Relaxed structures from a DFT study of a free-standing (101) film of 10 cation layers cut from polar orthorhombic (Pca21) Hf0.5Zr0.5O2; polar axis c, Hf and Zr in alternate planes, bare

They can include metastable forms, forms that only their symmetry keeps from distorting, and reference structures, such as a clean host or a free molecule. Many lattices were held, and may come from another functional. Learned potentials proposed many of the starting structures, and made any amorphous part.

A film (10 Hf, 40 O and 10 Zr atoms), relaxed in r2SCAN+rVV10:
60
Lattice="5.0387 0 0 0 7.3042 0 0 0 31.5" pbc="T T F"
O 4.568 2.899 6.999
O 2.097 2.009 7.199
O 2.361 5.737 7.172
Hf 1.331 0.16 7.52
Zr 1.006 4.055 7.52
O 4.965 5.917 7.572
Zr 3.616 2.178 8.682
O 0.198 0.972 8.964
O 2.417 3.921 9.007
O 2.604 0.168 9.058
Hf 3.598 5.628 9.052
O 4.951 3.904 9.364
O 4.723 6.354 10.613
O 2.712 2.081 10.707
Zr 1.223 0.331 10.89
O 2.343 5.599 10.869
Hf 1.405 3.714 10.963
O 0.269 2.063 11.474
O 0.32 4.552 12.498
Zr 3.726 5.724 12.532
O 2.425 0.234 12.555
O 2.688 3.702 12.678
Hf 3.701 1.866 12.753
O 4.911 0.088 13.106
O 4.761 2.649 14.313
O 2.707 5.667 14.33
Zr 1.334 3.862 14.397
O 2.392 1.812 14.506
Hf 1.369 7.269 14.592
O 0.269 5.533 15.089
O 0.308 0.766 16.14
Zr 3.723 1.966 16.207
O 2.393 3.792 16.153
O 2.684 7.216 16.337
Hf 3.729 5.39 16.449
O 4.821 3.613 16.903
Zr 1.357 0.075 18.049
O 2.677 1.915 17.965
O 4.774 6.174 18.012
O 2.407 5.306 18.183
Hf 1.353 3.506 18.25
O 0.272 1.72 18.801
O 2.493 0.002 19.709
O 0.264 4.257 19.81
Zr 3.722 5.532 19.938
O 2.665 3.413 20.015
Hf 3.712 1.581 20.106
O 4.825 7.154 20.69
Zr 1.282 3.539 21.634
O 2.549 5.418 21.659
O 2.257 1.478 21.832
O 4.611 2.418 21.783
Hf 1.218 7.035 22.28
O 0.108 5.178 22.426
O 2.179 3.548 23.396
Zr 3.649 1.796 23.564
Hf 3.527 5.04 23.562
O 0.1 0.509 23.672
O 2.651 6.854 23.837
O 4.336 3.388 24.501

A film (10 Hf, 40 O and 10 Zr atoms), relaxed in r2SCAN+rVV10:
60
Lattice="5.0387 0 0 0 7.3042 0 0 0 31.5" pbc="T T F"
O 2.01 1.805 6.988
O 4.311 3.045 7.146
O 1.621 5.541 7.055
Hf 1.095 0.116 7.525
Zr 1.051 3.634 7.553
O 4.2 7.09 7.733
Zr 3.542 1.844 8.685
O 2.59 3.749 9.008
O 2.217 0.001 9.147
O 0.452 1.696 9.083
Hf 3.568 5.642 9.149
O 0.159 4.427 9.352
O 4.574 6.698 10.571
O 2.796 1.965 10.733
Hf 1.451 3.687 10.888
O 2.428 5.527 10.879
Zr 1.201 0.415 10.99
O 0.349 2.153 11.665
O 0.377 4.674 12.405
O 2.401 0.188 12.618
Zr 3.736 5.722 12.567
O 2.707 3.691 12.655
Hf 3.69 1.852 12.798
O 4.89 0.112 13.161
O 4.712 2.731 14.348
Zr 1.343 3.853 14.355
O 2.721 5.635 14.357
O 2.367 1.815 14.512
Hf 1.365 7.245 14.622
O 0.264 5.515 15.089
O 0.289 0.781 16.141
Zr 3.7 1.975 16.228
O 2.336 3.784 16.156
O 2.664 7.213 16.346
Hf 3.705 5.373 16.452
O 4.758 3.619 16.965
O 2.651 1.909 17.978
O 4.747 6.183 18.01
Zr 1.334 0.074 18.061
O 2.384 5.305 18.185
Hf 1.33 3.505 18.261
O 0.251 1.719 18.815
O 2.466 7.302 19.722
O 0.254 4.27 19.824
Zr 3.7 5.529 19.938
O 2.648 3.413 20.019
Hf 3.689 1.576 20.118
O 4.802 7.15 20.7
Zr 1.268 3.54 21.644
O 2.541 5.414 21.668
O 2.241 1.478 21.839
O 4.593 2.422 21.789
Hf 1.204 7.032 22.286
O 0.102 5.178 22.448
O 2.165 3.545 23.405
Zr 3.635 1.796 23.572
Hf 3.513 5.038 23.572
O 0.09 0.515 23.677
O 2.64 6.855 23.842
O 4.32 3.386 24.512

A film (10 Hf, 40 O and 10 Zr atoms), relaxed in r2SCAN+rVV10:
60
Lattice="5.0387 0 0 0 7.3042 0 0 0 32.9" pbc="T T F"
O 1.942 6.105 7.013
O 4.577 3.426 7.812
O 2.118 2.209 7.894
Zr 1.248 4.388 7.854
Hf 1.325 0.332 8.172
O 0.074 6.009 8.638
Zr 3.634 2.506 9.369
O 2.378 4.413 9.497
O 0.088 1.155 9.625
O 2.55 0.111 9.698
Hf 3.811 5.779 10.127
O 4.759 3.989 10.537
O 2.453 2.356 11.129
Zr 1.374 0.554 11.545
O 4.816 6.567 11.678
Hf 1.276 3.87 11.847
O 2.39 5.647 11.801
O 0.263 2.061 12.436
O 2.579 0.509 13.156
O 0.209 4.546 13.511
Zr 3.691 5.876 13.478
O 2.631 3.652 13.605
Hf 3.833 1.974 13.829
O 4.81 0.132 14.36
O 2.451 5.837 15.071
Zr 1.369 3.936 15.332
O 2.4 1.735 15.55
O 4.827 2.641 15.478
Hf 1.221 0.018 15.767
O 0.2 5.473 16.233
O 2.543 3.904 17.002
Zr 3.657 1.995 17.267
O 0.194 0.685 17.397
O 2.621 7.085 17.468
Hf 3.811 5.375 17.679
O 4.802 3.533 18.169
O 2.476 1.941 18.908
Zr 1.37 0.051 19.202
O 4.841 6.054 19.308
O 2.428 5.159 19.392
Hf 1.252 3.454 19.545
O 0.253 1.616 20.13
O 2.588 7.271 20.818
O 0.245 4.159 21.179
Zr 3.696 5.437 21.153
O 2.661 3.226 21.257
Hf 3.788 1.452 21.495
O 4.824 6.996 22.067
Zr 1.333 3.399 22.922
O 2.601 5.286 22.921
O 2.296 1.293 23.143
O 4.651 2.301 23.163
Hf 1.229 6.876 23.65
O 0.205 5.023 23.851
O 2.231 3.381 24.672
Zr 3.671 1.644 24.923
Hf 3.568 4.873 24.881
O 0.154 0.401 25.043
O 2.699 6.682 25.168
O 4.316 3.234 25.887
